Relaxed structures: C2/m TiO(001) on Fm-3m Cu(111)

4 cells of TiO(001) on 14 of Cu(111), with [110] along [10-1]; the film is strained by +1.9% and −1.2% in the plane and −0.6% along its normal. The learned potential PET-MAD placed the film on the substrate, for up to three pairs of terminations. DFT then relaxed up to 6 Å on each side of the interface, with the rest of the substrate held and the rest of the film rigid, and the same atoms of each slab alone.

The interface (84 Cu, 60 O and 60 Ti atoms), relaxed in r2SCAN+rVV10:
204
Lattice="-5.0479 0 0 1.262 -15.3005 0 0 0 40.96" pbc="T T F"
Cu -2.523 -14.577 6.592
Cu 0.001 -14.577 6.592
Cu -3.785 -12.391 6.592
Cu -1.261 -12.391 6.592
Cu -2.523 -10.205 6.592
Cu 0.001 -10.205 6.592
Cu -3.785 -8.019 6.592
Cu -1.261 -8.019 6.592
Cu -2.523 -5.834 6.592
Cu 0.001 -5.834 6.592
Cu -3.785 -3.648 6.592
Cu -1.261 -3.648 6.592
Cu -2.523 -1.462 6.592
Cu 0.001 -1.462 6.592
Cu -3.786 -13.849 8.62
Cu -1.262 -13.849 8.62
Cu -2.524 -11.663 8.62
Cu 0 -11.663 8.62
Cu -3.786 -9.477 8.62
Cu -1.262 -9.477 8.62
Cu -2.524 -7.291 8.62
Cu 0 -7.291 8.62
Cu -3.786 -5.105 8.62
Cu -1.262 -5.105 8.62
Cu -2.524 -2.92 8.62
Cu 0 -2.92 8.62
Cu -3.786 -0.734 8.62
Cu -1.262 -0.734 8.62
Cu -3.781 -15.298 10.652
Cu -1.257 -15.298 10.652
Cu -2.519 -13.113 10.652
Cu 0.005 -13.113 10.652
Cu -3.781 -10.927 10.652
Cu -1.257 -10.927 10.652
Cu -2.519 -8.741 10.652
Cu 0.005 -8.741 10.652
Cu -3.781 -6.555 10.652
Cu -1.257 -6.555 10.652
Cu -2.519 -4.369 10.652
Cu 0.005 -4.369 10.652
Cu -3.781 -2.184 10.652
Cu -1.257 -2.184 10.652
Cu -2.526 -14.569 12.714
Cu 0.011 -14.563 12.71
Cu -3.78 -12.392 12.724
Cu -1.251 -12.386 12.696
Cu -2.512 -10.212 12.689
Cu 0.005 -10.203 12.694
Cu -3.782 -8 12.703
Cu -1.264 -8.022 12.72
Cu -2.522 -5.835 12.703
Cu -0.009 -5.828 12.678
Cu -3.781 -3.638 12.7
Cu -1.264 -3.639 12.709
Cu 0.008 -1.461 12.696
Cu -2.524 -1.449 12.693
Cu -1.252 -13.832 14.739
Cu -2.492 -11.697 14.75
Cu -3.748 -9.474 14.69
Cu -0.005 -7.258 14.739
Cu -3.814 -5.123 14.7
Cu -1.27 -5.12 14.749
Cu -1.244 -0.756 14.712
Cu -3.797 -13.869 14.845
Cu -0.002 -11.669 14.765
Cu -1.268 -9.512 14.764
Cu -2.517 -7.303 14.815
Cu -2.537 -2.899 14.763
Cu -0.001 -2.931 14.761
Cu -3.796 -0.741 14.754
Cu 0.068 -8.74 16.623
Cu -1.21 -15.298 16.656
Cu -3.733 -10.916 16.662
Cu -2.606 -4.421 16.674
Cu 0.007 -4.369 16.806
Cu -1.269 -2.221 16.846
Cu -2.503 -13.154 16.864
Cu -1.252 -10.947 16.922
Cu -3.767 -6.567 16.868
Cu -1.241 -6.541 16.881
Cu -3.824 -2.193 16.869
Cu -0.03 -0.096 16.887
Cu -0.021 -13.086 16.952
Cu -2.426 -8.744 16.966
Ti -3.675 -11.858 19
Ti -0.21 -8.066 18.997
Ti -1.749 -4.214 18.973
Ti -3.316 -0.389 18.968
O -2.842 -13.763 19.059
O 0.586 -9.967 19.107
O -1.014 -6.167 19.054
O -2.545 -2.301 19.068
Ti -1.104 -12.994 19.769
Ti -2.71 -9.187 19.796
Ti -4.291 -5.356 19.75
Ti -0.767 -1.515 19.763
O -0.456 -14.979 19.985
O -2.039 -11.158 19.988
O -3.629 -7.336 19.98
O -0.128 -3.497 19.975
Ti -3.805 -14.207 20.802
Ti -0.353 -10.386 20.837
Ti -1.936 -6.557 20.808
Ti -3.486 -2.741 20.809
O -0.191 -5.78 21.646
O -1.755 -1.952 21.645
O -2.076 -13.433 21.656
O -3.665 -9.608 21.678
Ti -3.087 -11.618 21.762
Ti 0.376 -7.786 21.754
Ti -1.19 -3.964 21.752
Ti -2.77 -0.14 21.758
O 0.263 -14.652 22.639
Ti -0.407 -12.692 22.594
Ti -1.99 -8.857 22.597
O -2.902 -6.997 22.642
Ti -3.569 -5.035 22.588
O -4.471 -3.175 22.64
Ti -0.095 -1.211 22.586
O -1.321 -10.828 22.653
O -3.814 -11.955 23.569
O -0.346 -8.12 23.567
O -1.922 -4.301 23.562
O -3.498 -0.479 23.566
Ti -0.588 -15.01 24.54
O -1.308 -13.086 24.474
Ti -2.165 -11.185 24.54
O -2.885 -9.261 24.474
Ti -3.743 -7.36 24.54
O -4.463 -5.435 24.474
Ti -0.272 -3.535 24.54
O -0.992 -1.61 24.474
Ti 0.465 -12.346 25.341
Ti -1.113 -8.521 25.341
Ti -2.69 -4.696 25.341
Ti -4.268 -0.871 25.341
O 1.123 -14.276 25.446
O -0.454 -10.451 25.446
O -2.032 -6.626 25.446
O -3.609 -2.801 25.446
Ti -2.226 -13.501 26.317
Ti -3.804 -9.676 26.317
Ti -0.333 -5.851 26.317
Ti -1.911 -2.026 26.317
O -0.533 -12.725 27.182
O -2.111 -8.9 27.182
O -3.688 -5.075 27.182
O -0.218 -1.25 27.182
Ti 0.117 -14.657 27.28
Ti -1.46 -10.831 27.28
Ti -3.038 -7.006 27.28
Ti -4.615 -3.181 27.28
Ti -3.876 -12.002 28.095
Ti -0.405 -8.177 28.095
Ti -1.983 -4.352 28.095
Ti -3.56 -0.527 28.095
O -3.159 -13.928 28.155
O 0.312 -10.102 28.155
O -1.266 -6.277 28.155
O -2.843 -2.452 28.155
O -0.642 -15.059 29.075
O -2.22 -11.234 29.075
O -3.797 -7.409 29.075
O -0.327 -3.583 29.075
Ti 1.03 -14.315 30.018
O 0.323 -12.365 29.987
Ti -0.548 -10.49 30.018
O -1.254 -8.54 29.987
Ti -2.125 -6.665 30.018
O -2.832 -4.715 29.987
Ti -3.703 -2.84 30.018
O -4.41 -0.89 29.987
O -2.315 -13.553 30.935
Ti -2.969 -11.581 30.87
O -3.893 -9.728 30.935
Ti 0.502 -7.756 30.87
O -0.422 -5.903 30.935
Ti -1.076 -3.931 30.87
O -2 -2.078 30.935
Ti -2.653 -0.106 30.87
Ti -0.625 -12.788 31.815
Ti -2.202 -8.963 31.815
Ti -3.78 -5.138 31.815
Ti -0.309 -1.312 31.815
O -3.947 -12.01 32.715
O -0.476 -8.185 32.715
O -2.054 -4.36 32.715
O -3.631 -0.535 32.715
Ti -3.312 -13.986 32.868
Ti 0.158 -10.161 32.868
Ti -1.419 -6.336 32.868
Ti -2.997 -2.511 32.868
O -1.576 -13.223 33.587
O -3.154 -9.398 33.587
O 0.317 -5.573 33.587
O -1.261 -1.748 33.587
Ti -0.64 -15.078 33.662
Ti -2.217 -11.253 33.662
Ti -3.795 -7.428 33.662
Ti -0.325 -3.603 33.662
O 0.879 -14.402 34.413
O -0.698 -10.576 34.413
O -2.275 -6.751 34.413
O -3.853 -2.926 34.413

The strained slab of C2/m TiO(001) alone (60 O and 60 Ti atoms), relaxed in r2SCAN+rVV10:
120
Lattice="-5.0479 0 0 1.262 -15.3005 0 0 0 28.8" pbc="T T F"
O -2.815 -13.768 6.672
O 0.655 -9.942 6.672
O -0.922 -6.117 6.672
O -2.5 -2.292 6.672
Ti -3.675 -11.883 6.866
Ti -0.204 -8.058 6.866
Ti -1.782 -4.233 6.866
Ti -3.359 -0.408 6.866
O -0.409 -14.961 7.619
O -1.986 -11.136 7.619
O -3.564 -7.31 7.619
O -0.093 -3.485 7.619
Ti -1.194 -13.047 7.659
Ti -2.772 -9.222 7.659
Ti -4.349 -5.397 7.659
Ti -0.879 -1.572 7.659
Ti -3.78 -14.198 8.522
Ti -0.31 -10.373 8.522
Ti -1.888 -6.548 8.522
Ti -3.465 -2.723 8.522
Ti -3.053 -11.612 9.442
Ti 0.417 -7.787 9.442
Ti -1.16 -3.962 9.442
Ti -2.738 -0.137 9.442
O -2.077 -13.442 9.495
O -3.655 -9.617 9.495
O -0.184 -5.792 9.495
O -1.761 -1.966 9.495
O 0.292 -14.647 10.352
Ti -0.357 -12.672 10.355
O -1.286 -10.822 10.352
Ti -1.935 -8.847 10.355
O -2.863 -6.997 10.352
Ti -3.512 -5.022 10.355
O -4.441 -3.171 10.352
Ti -0.042 -1.197 10.355
O -3.767 -11.939 11.305
O -0.297 -8.114 11.305
O -1.874 -4.288 11.305
O -3.452 -0.463 11.305
O -1.269 -13.081 12.212
O -2.846 -9.255 12.212
O -4.423 -5.43 12.212
O -0.953 -1.605 12.212
Ti -0.549 -15.005 12.279
Ti -2.126 -11.18 12.279
Ti -3.704 -7.355 12.279
Ti -0.233 -3.53 12.279
Ti 0.504 -12.341 13.08
Ti -1.074 -8.516 13.08
Ti -2.651 -4.691 13.08
Ti -4.229 -0.866 13.08
O 1.162 -14.271 13.185
O -0.415 -10.446 13.185
O -1.993 -6.621 13.185
O -3.57 -2.796 13.185
Ti -2.187 -13.496 14.055
Ti -3.764 -9.671 14.055
Ti -0.294 -5.846 14.055
Ti -1.872 -2.021 14.055
O -0.494 -12.72 14.92
O -2.072 -8.895 14.92
O -3.649 -5.069 14.92
O -0.179 -1.244 14.92
Ti 0.156 -14.652 15.018
Ti -1.421 -10.826 15.018
Ti -2.999 -7.001 15.018
Ti -4.577 -3.176 15.018
Ti -3.837 -11.997 15.833
Ti -0.366 -8.172 15.833
Ti -1.944 -4.347 15.833
Ti -3.521 -0.522 15.833
O -3.12 -13.922 15.894
O 0.351 -10.097 15.894
O -1.227 -6.272 15.894
O -2.804 -2.447 15.894
O -0.603 -15.054 16.814
O -2.181 -11.229 16.814
O -3.758 -7.403 16.814
O -0.288 -3.578 16.814
O 0.362 -12.36 17.725
O -1.216 -8.535 17.725
O -2.793 -4.71 17.725
O -4.37 -0.885 17.725
Ti 1.069 -14.31 17.756
Ti -0.509 -10.485 17.756
Ti -2.086 -6.66 17.756
Ti -3.664 -2.834 17.756
Ti -2.929 -11.576 18.609
Ti 0.541 -7.751 18.609
Ti -1.037 -3.926 18.609
Ti -2.614 -0.101 18.609
O -2.276 -13.548 18.674
O -3.854 -9.723 18.674
O -0.383 -5.898 18.674
O -1.961 -2.073 18.674
Ti -0.586 -12.783 19.554
Ti -2.163 -8.958 19.554
Ti -3.74 -5.132 19.554
Ti -0.27 -1.307 19.554
O -3.908 -12.005 20.453
O -0.437 -8.18 20.453
O -2.015 -4.355 20.453
O -3.592 -0.53 20.453
Ti -3.273 -13.981 20.606
Ti 0.197 -10.156 20.606
Ti -1.38 -6.331 20.606
Ti -2.957 -2.506 20.606
O -1.537 -13.218 21.326
O -3.115 -9.393 21.326
O 0.355 -5.568 21.326
O -1.222 -1.743 21.326
Ti -0.601 -15.073 21.401
Ti -2.179 -11.248 21.401
Ti -3.756 -7.423 21.401
Ti -0.286 -3.598 21.401
O 0.918 -14.396 22.152
O -0.659 -10.571 22.152
O -2.236 -6.746 22.152
O -3.814 -2.921 22.152

The interface (84 Cu, 60 O and 60 Ti atoms), relaxed in r2SCAN+rVV10:
204
Lattice="-5.0479 0 0 1.262 -15.3005 0 0 0 40.96" pbc="T T F"
Cu -2.523 -14.577 6.74
Cu 0.001 -14.577 6.74
Cu -3.785 -12.391 6.74
Cu -1.261 -12.391 6.74
Cu -2.523 -10.205 6.74
Cu 0.001 -10.205 6.74
Cu -3.785 -8.019 6.74
Cu -1.261 -8.019 6.74
Cu -2.523 -5.834 6.74
Cu 0.001 -5.834 6.74
Cu -3.785 -3.648 6.74
Cu -1.261 -3.648 6.74
Cu -2.523 -1.462 6.74
Cu 0.001 -1.462 6.74
Cu -3.786 -13.849 8.767
Cu -1.262 -13.849 8.767
Cu -2.524 -11.663 8.767
Cu 0 -11.663 8.767
Cu -3.786 -9.477 8.767
Cu -1.262 -9.477 8.767
Cu -2.524 -7.291 8.767
Cu 0 -7.291 8.767
Cu -3.786 -5.105 8.767
Cu -1.262 -5.105 8.767
Cu -2.524 -2.92 8.767
Cu 0 -2.92 8.767
Cu -3.786 -0.734 8.767
Cu -1.262 -0.734 8.767
Cu -3.781 -15.298 10.8
Cu -1.257 -15.298 10.8
Cu -2.519 -13.113 10.8
Cu 0.005 -13.113 10.8
Cu -3.781 -10.927 10.8
Cu -1.257 -10.927 10.8
Cu -2.519 -8.741 10.8
Cu 0.005 -8.741 10.8
Cu -3.781 -6.555 10.8
Cu -1.257 -6.555 10.8
Cu -2.519 -4.369 10.8
Cu 0.005 -4.369 10.8
Cu -3.781 -2.184 10.8
Cu -1.257 -2.184 10.8
Cu -2.505 -14.567 12.848
Cu -3.763 -12.385 12.833
Cu -1.274 -8.003 12.842
Cu -1.262 -3.645 12.84
Cu -2.513 -1.46 12.841
Cu 0.016 -14.566 12.857
Cu -1.246 -12.384 12.853
Cu -2.525 -10.193 12.855
Cu 0.006 -10.196 12.852
Cu -3.802 -8.021 12.855
Cu -2.537 -5.823 12.861
Cu -0.011 -5.829 12.852
Cu -3.785 -3.644 12.855
Cu 0.012 -1.451 12.851
Cu -1.239 -13.851 14.929
Cu -3.749 -13.838 14.887
Cu -2.491 -11.66 14.903
Cu 0.065 -11.682 14.872
Cu -1.246 -9.457 14.871
Cu -2.566 -7.301 14.881
Cu -0.037 -7.307 14.916
Cu -3.837 -5.111 14.923
Cu -1.294 -5.103 14.915
Cu -2.524 -2.934 14.891
Cu -0.014 -2.924 14.884
Cu -3.759 -0.736 14.898
Cu -1.256 -0.731 14.896
Cu -3.781 -9.493 14.96
Cu -1.112 -10.911 16.813
Cu -3.753 -15.269 16.889
Cu 0.053 -13.108 16.938
Cu -2.423 -8.763 16.922
Cu -3.839 -6.576 16.914
Cu -1.366 -6.561 16.914
Cu -3.8 -2.205 16.897
Cu -1.274 -2.175 16.894
Cu -2.492 -13.114 16.953
Cu -3.695 -10.928 17.037
Cu 0.051 -8.765 17.034
Cu -2.639 -4.368 16.961
Cu -0.097 -4.383 16.97
Cu -2.503 -0.003 16.979
O -4.354 -7.682 18.835
O -2.81 -11.576 18.859
O -0.801 -3.996 18.877
O -2.462 -0.108 18.938
Ti 0.44 -14.693 19.403
Ti -1.167 -10.857 19.384
Ti -2.702 -7.02 19.413
Ti -4.268 -3.186 19.404
O -0.33 -12.771 19.636
O -1.914 -8.928 19.627
O -3.436 -5.097 19.671
O -0.005 -1.29 19.67
Ti -3.659 -12.01 20.427
Ti -0.16 -8.177 20.399
Ti -1.715 -4.346 20.434
O 0.401 -10.179 20.54
Ti -3.333 -0.537 20.468
O -3.064 -14.005 20.566
O -1.153 -6.354 20.566
O -2.722 -2.53 20.569
Ti -1.339 -13.226 21.426
Ti -2.921 -9.395 21.415
Ti -4.471 -5.58 21.432
Ti -1.012 -1.756 21.452
O -1.195 -8.621 22.235
Ti 0.928 -14.462 22.341
O 0.376 -12.445 22.253
Ti -0.656 -10.638 22.327
Ti -2.217 -6.816 22.341
O -2.759 -4.8 22.259
Ti -3.793 -2.996 22.345
O -4.354 -0.976 22.279
O -2.341 -13.669 23.232
Ti -2.985 -11.696 23.202
O -3.922 -9.849 23.223
Ti 0.488 -7.876 23.196
O -0.439 -6.027 23.233
Ti -1.084 -4.054 23.209
O -2.019 -2.199 23.241
Ti -2.67 -0.222 23.212
O 0.227 -14.79 24.155
O -1.35 -10.965 24.155
O -2.928 -7.14 24.155
O -4.505 -3.315 24.155
Ti -3.17 -14.025 25.144
O -3.89 -12.1 25.077
Ti 0.3 -10.2 25.144
O -0.419 -8.275 25.077
Ti -1.277 -6.375 25.144
O -1.997 -4.45 25.077
Ti -2.854 -2.55 25.144
O -3.574 -0.625 25.077
Ti -0.54 -15.186 25.945
Ti -2.117 -11.361 25.945
Ti -3.695 -7.536 25.945
Ti -0.224 -3.711 25.945
O -1.459 -13.291 26.05
O -3.037 -9.466 26.05
O 0.434 -5.641 26.05
O -1.144 -1.816 26.05
Ti 0.24 -12.516 26.92
Ti -1.338 -8.691 26.92
Ti -2.915 -4.865 26.92
Ti -4.493 -1.04 26.92
O -3.115 -11.739 27.785
O 0.355 -7.914 27.785
O -1.222 -4.089 27.785
O -2.8 -0.264 27.785
Ti -2.465 -13.671 27.884
Ti -4.043 -9.846 27.884
Ti -0.572 -6.021 27.884
Ti -2.15 -2.196 27.884
Ti 0.168 -14.842 28.698
Ti -1.41 -11.017 28.698
Ti -2.987 -7.192 28.698
Ti -4.565 -3.366 28.698
O -0.693 -12.942 28.759
O -2.27 -9.117 28.759
O -3.848 -5.292 28.759
O -0.377 -1.467 28.759
O -3.226 -14.072 29.673
O 0.244 -10.247 29.673
O -1.333 -6.422 29.673
O -2.911 -2.597 29.673
O -0.692 -15.209 30.585
Ti -1.557 -13.333 30.606
O -2.269 -11.384 30.585
Ti -3.134 -9.507 30.606
O -3.847 -7.559 30.585
Ti 0.336 -5.682 30.606
O -0.377 -3.734 30.585
Ti -1.241 -1.857 30.606
Ti 1.044 -14.432 31.507
O 0.181 -12.553 31.474
Ti -0.534 -10.607 31.507
O -1.396 -8.727 31.474
Ti -2.111 -6.782 31.507
O -2.974 -4.902 31.474
Ti -3.689 -2.957 31.507
O -4.551 -1.077 31.474
Ti -3.166 -11.799 32.47
Ti 0.305 -7.973 32.47
Ti -1.273 -4.148 32.47
Ti -2.85 -0.323 32.47
Ti -0.664 -12.937 33.289
Ti -2.242 -9.112 33.289
Ti -3.819 -5.286 33.289
Ti -0.349 -1.461 33.289
O 0.08 -14.866 33.381
O -1.497 -11.04 33.381
O -3.075 -7.215 33.381
O -4.652 -3.39 33.381
Ti -3.296 -14.136 34.128
Ti 0.174 -10.311 34.128
Ti -1.404 -6.486 34.128
Ti -2.981 -2.66 34.128
O 0.961 -12.224 34.319
O -0.617 -8.399 34.319
O -2.194 -4.574 34.319
O -3.772 -0.749 34.319

The strained slab of C2/m TiO(001) alone (60 O and 60 Ti atoms), relaxed in r2SCAN+rVV10:
120
Lattice="-5.0479 0 0 1.262 -15.3005 0 0 0 28.8" pbc="T T F"
O -2.683 -11.521 6.717
O -4.261 -7.695 6.717
O -0.79 -3.871 6.717
O -2.368 -0.045 6.717
Ti 0.454 -14.653 7.375
Ti -1.124 -10.828 7.374
Ti -2.701 -7.003 7.374
Ti -4.279 -3.178 7.374
O -0.246 -12.715 7.457
O -1.823 -8.89 7.457
O -3.401 -5.065 7.457
O 0.07 -1.24 7.456
Ti -3.581 -11.958 8.21
Ti -0.111 -8.133 8.21
Ti -1.688 -4.307 8.21
Ti -3.266 -0.483 8.21
O -2.973 -13.948 8.388
O 0.497 -10.123 8.388
O -1.08 -6.298 8.388
O -2.658 -2.473 8.388
Ti -1.245 -13.163 9.247
Ti -2.823 -9.338 9.247
Ti -4.4 -5.513 9.247
Ti -0.93 -1.688 9.247
O 0.466 -12.392 10.089
O -1.111 -8.567 10.089
O -2.689 -4.742 10.089
O -4.266 -0.917 10.089
Ti 1.008 -14.414 10.164
Ti -0.569 -10.589 10.164
Ti -2.147 -6.764 10.164
Ti -3.724 -2.939 10.164
Ti -2.909 -11.649 11.043
Ti 0.562 -7.824 11.043
Ti -1.016 -3.999 11.043
Ti -2.593 -0.174 11.043
O -2.265 -13.623 11.06
O -3.842 -9.797 11.06
O -0.372 -5.972 11.06
O -1.95 -2.147 11.06
O 0.301 -14.741 11.987
O -1.276 -10.915 11.987
O -2.854 -7.09 11.987
O -4.431 -3.265 11.987
O -3.816 -12.051 12.909
O -0.345 -8.226 12.909
O -1.923 -4.401 12.909
O -3.501 -0.575 12.909
Ti -3.096 -13.975 12.976
Ti 0.374 -10.15 12.976
Ti -1.203 -6.325 12.976
Ti -2.781 -2.5 12.976
Ti -0.466 -15.136 13.777
Ti -2.043 -11.311 13.777
Ti -3.621 -7.486 13.777
Ti -0.151 -3.661 13.777
O -1.385 -13.242 13.882
O -2.963 -9.416 13.882
O -4.54 -5.591 13.882
O -1.07 -1.766 13.882
Ti 0.313 -12.466 14.752
Ti -1.264 -8.641 14.752
Ti -2.841 -4.816 14.752
Ti -4.419 -0.991 14.752
O -3.042 -11.69 15.617
O 0.429 -7.865 15.617
O -1.149 -4.04 15.617
O -2.726 -0.214 15.617
Ti -2.392 -13.622 15.715
Ti -3.969 -9.796 15.715
Ti -0.498 -5.971 15.715
Ti -2.076 -2.146 15.715
Ti 0.241 -14.792 16.53
Ti -1.336 -10.967 16.53
Ti -2.914 -7.142 16.53
Ti -4.491 -3.317 16.53
O -0.619 -12.893 16.591
O -2.197 -9.068 16.591
O -3.774 -5.242 16.591
O -0.304 -1.417 16.591
O -3.153 -14.023 17.505
O 0.318 -10.197 17.505
O -1.26 -6.372 17.505
O -2.837 -2.547 17.505
O -0.618 -15.159 18.417
Ti -1.483 -13.283 18.438
O -2.196 -11.334 18.417
Ti -3.061 -9.458 18.438
O -3.773 -7.509 18.417
Ti 0.41 -5.633 18.438
O -0.303 -3.684 18.417
Ti -1.168 -1.808 18.438
Ti 1.117 -14.383 19.338
O 0.255 -12.503 19.306
Ti -0.46 -10.558 19.338
O -1.322 -8.678 19.306
Ti -2.038 -6.733 19.338
O -2.9 -4.853 19.306
Ti -3.615 -2.907 19.338
O -4.477 -1.028 19.306
Ti -3.092 -11.749 20.302
Ti 0.379 -7.924 20.302
Ti -1.199 -4.099 20.302
Ti -2.776 -0.274 20.302
Ti -0.591 -12.887 21.12
Ti -2.168 -9.062 21.12
Ti -3.746 -5.237 21.12
Ti -0.275 -1.412 21.12
O 0.154 -14.816 21.213
O -1.424 -10.991 21.213
O -3.001 -7.166 21.213
O -4.579 -3.341 21.213
Ti -3.223 -14.086 21.96
Ti 0.248 -10.261 21.96
Ti -1.33 -6.436 21.96
Ti -2.907 -2.611 21.96
O -4.013 -12.174 22.151
O -0.543 -8.349 22.151
O -2.12 -4.524 22.151
O -3.698 -0.699 22.151
